Relaxed crystal structures

Au2SbP2 (C2/m), relaxed in r2SCAN:
{"group": "C2/m", "cell": {"a": 6.075, "b": 15.286, "c": 4.988, "beta": 111.64}, "sites": [["Au", "4e", 0.25, 0.25, 0], ["Au", "4h", 0, 0.1316, 0.5], ["Sb", "4i", 0.2619, 0, 0.9967], ["P", "8j", 0.1802, 0.3657, 0.6657]]}

AuSb6 (R-3), relaxed in r2SCAN:
{"group": "R-3", "cell": {"a": 11.217, "c": 5.239}, "sites": [["Au", "3a", 0, 0, 0], ["Sb", "18f", 0.2272, 0.1862, 0.3099]]}

AuSb8 (P-3m1), relaxed in r2SCAN:
{"group": "P-3m1", "cell": {"a": 4.277, "c": 16.465}, "sites": [["Au", "1a", 0, 0, 0], ["Sb", "2d", "1/3", "2/3", 0.0988], ["Sb", "2d", "2/3", "1/3", 0.1987], ["Sb", "2c", 0, 0, 0.334], ["Sb", "2d", "1/3", "2/3", 0.4297]]}

AuSb8Te (R-3m), relaxed in r2SCAN:
{"group": "R-3m", "cell": {"a": 4.293, "c": 53.385}, "sites": [["Au", "3a", 0, 0, 0], ["Te", "3b", 0, 0, 0.5], ["Sb", "6c", 0, 0, 0.695], ["Sb", "6c", 0, 0, 0.3948], ["Sb", "6c", 0, 0, 0.0976], ["Sb", "6c", 0, 0, 0.7962]]}

AuSb7Te (P3m1), relaxed in r2SCAN:
{"group": "P3m1", "cell": {"a": 4.272, "c": 16.649}, "sites": [["Au", "1a", 0, 0, 0], ["Sb", "1b", "1/3", "2/3", 0.0811], ["Sb", "1c", "2/3", "1/3", 0.2127], ["Sb", "1a", 0, 0, 0.3078], ["Sb", "1b", "1/3", "2/3", 0.446], ["Sb", "1c", "2/3", "1/3", 0.54], ["Sb", "1a", 0, 0, 0.6812], ["Sb", "1b", "1/3", "2/3", 0.7748], ["Te", "1c", "2/3", "1/3", 0.9151]]}

AuSnSb8 (R-3m), relaxed in r2SCAN:
{"group": "R-3m", "cell": {"a": 4.274, "c": 52.837}, "sites": [["Au", "3a", 0, 0, 0], ["Sn", "3b", 0, 0, 0.5], ["Sb", "6c", 0, 0, 0.6937], ["Sb", "6c", 0, 0, 0.3971], ["Sb", "6c", 0, 0, 0.0973], ["Sb", "6c", 0, 0, 0.7997]]}

AuSb9 (R3m), relaxed in r2SCAN:
{"group": "R3m", "cell": {"a": 4.245, "c": 55.615}, "sites": [["Au", "3a", 0, 0, 0], ["Sb", "3a", 0, 0, 0.6897], ["Sb", "3a", 0, 0, 0.3951], ["Sb", "3a", 0, 0, 0.0912], ["Sb", "3a", 0, 0, 0.7989], ["Sb", "3a", 0, 0, 0.4944], ["Sb", "3a", 0, 0, 0.2028], ["Sb", "3a", 0, 0, 0.8985], ["Sb", "3a", 0, 0, 0.6046], ["Sb", "3a", 0, 0, 0.3022]]}

AuSb8 (P-1), relaxed in r2SCAN:
{"group": "P-1", "cell": {"a": 4.638, "b": 7.368, "c": 8.981, "alpha": 104.09, "beta": 105.37, "gamma": 106.84}, "sites": [["Au", "1a", 0, 0, 0], ["Sb", "2i", 0.0856, 0.432, 0.7808], ["Sb", "2i", 0.1786, 0.8831, 0.5582], ["Sb", "2i", 0.2628, 0.3163, 0.3044], ["Sb", "2i", 0.3721, 0.7996, 0.1068]]}

AuSb8 (P-3m1), relaxed in PBEsol:
{"group": "P-3m1", "cell": {"a": 4.249, "c": 16.068}, "sites": [["Au", "1a", 0, 0, 0], ["Sb", "2d", "1/3", "2/3", 0.0804], ["Sb", "2d", "2/3", "1/3", 0.2165], ["Sb", "2c", 0, 0, 0.3151], ["Sb", "2d", "1/3", "2/3", 0.4507]]}

AuSb8 (P-3m1), relaxed in r2SCAN:
{"group": "P-3m1", "cell": {"a": 4.278, "c": 16.76}, "sites": [["Au", "1a", 0, 0, 0], ["Sb", "2d", "1/3", "2/3", 0.0756], ["Sb", "2d", "2/3", "1/3", 0.2177], ["Sb", "2c", 0, 0, 0.3101], ["Sb", "2d", "1/3", "2/3", 0.454]]}

AuSb4 (R-3m), relaxed in r2SCAN:
{"group": "R-3m", "cell": {"a": 4.235, "c": 26.598}, "sites": [["Au", "3a", 0, 0, 0], ["Sb", "6c", 0, 0, 0.3828], ["Sb", "6c", 0, 0, 0.8034]]}

AuSb7Te (P3m1), relaxed in r2SCAN:
{"group": "P3m1", "cell": {"a": 4.302, "c": 16.339}, "sites": [["Au", "1a", 0, 0, 0], ["Sb", "1b", "1/3", "2/3", 0.0836], ["Sb", "1c", "2/3", "1/3", 0.2021], ["Te", "1a", 0, 0, 0.306], ["Sb", "1b", "1/3", "2/3", 0.454], ["Sb", "1c", "2/3", "1/3", 0.5488], ["Sb", "1a", 0, 0, 0.6893], ["Sb", "1b", "1/3", "2/3", 0.7847], ["Sb", "1c", "2/3", "1/3", 0.9202]]}

AuSnSb7 (P3m1), relaxed in r2SCAN:
{"group": "P3m1", "cell": {"a": 4.259, "c": 16.657}, "sites": [["Au", "1a", 0, 0, 0], ["Sb", "1b", "1/3", "2/3", 0.0777], ["Sb", "1c", "2/3", "1/3", 0.2195], ["Sb", "1a", 0, 0, 0.3149], ["Sn", "1b", "1/3", "2/3", 0.4528], ["Sb", "1c", "2/3", "1/3", 0.5423], ["Sb", "1a", 0, 0, 0.6843], ["Sb", "1b", "1/3", "2/3", 0.7792], ["Sb", "1c", "2/3", "1/3", 0.9224]]}

AuSn2Sb7 (R3m), relaxed in PBEsol:
{"group": "R3m", "cell": {"a": 4.215, "c": 52.801}, "sites": [["Au", "3a", 0, 0, 0], ["Sb", "3a", 0, 0, 0.6942], ["Sb", "3a", 0, 0, 0.3971], ["Sn", "3a", 0, 0, 0.0977], ["Sb", "3a", 0, 0, 0.7987], ["Sn", "3a", 0, 0, 0.4996], ["Sb", "3a", 0, 0, 0.2004], ["Sb", "3a", 0, 0, 0.9025], ["Sb", "3a", 0, 0, 0.6031], ["Sb", "3a", 0, 0, 0.3064]]}

AuSn3Sb6 (R-3m), relaxed in PBEsol:
{"group": "R-3m", "cell": {"a": 4.249, "c": 51.932}, "sites": [["Au", "3a", 0, 0, 0], ["Sn", "3b", 0, 0, 0.5], ["Sb", "6c", 0, 0, 0.6947], ["Sb", "6c", 0, 0, 0.3965], ["Sn", "6c", 0, 0, 0.0983], ["Sb", "6c", 0, 0, 0.7987]]}

AuSn3Sb6 (R-3m), relaxed in r2SCAN:
{"group": "R-3m", "cell": {"a": 4.286, "c": 52.589}, "sites": [["Au", "3a", 0, 0, 0], ["Sn", "3b", 0, 0, 0.5], ["Sb", "6c", 0, 0, 0.6956], ["Sb", "6c", 0, 0, 0.3961], ["Sn", "6c", 0, 0, 0.099], ["Sb", "6c", 0, 0, 0.7984]]}
